Relaxed structures: MoSeTe on PtSeTe

In the stack, the two sheets are strained by up to about 3% to share a cell.

The stack (Mo4Pt3Se7Te7), relaxed in r2SCAN+rVV10:
21
Lattice="6.7436 0 0 3.3718 5.8402 0 0 0 24.073" pbc="T T F"
Se 5.623 1.947 7.029
Se 8.991 3.895 7.029
Se 5.619 5.839 7.03
Pt 0 0 8.315
Pt 3.373 1.947 8.306
Pt 6.744 3.894 8.313
Te 4.49 0.006 9.695
Te 1.133 1.947 9.69
Te 4.494 3.888 9.696
Te 3.681 2.115 13.587
Te 7.047 2.118 13.6
Te 5.371 5.041 13.592
Te 8.744 5.033 13.595
Mo 0.311 0.17 15.47
Mo 3.683 0.17 15.468
Mo 1.996 3.088 15.469
Mo 5.364 3.092 15.469
Se 3.681 2.116 17.093
Se 7.052 2.117 17.095
Se 5.368 5.037 17.094
Se 8.739 5.036 17.094
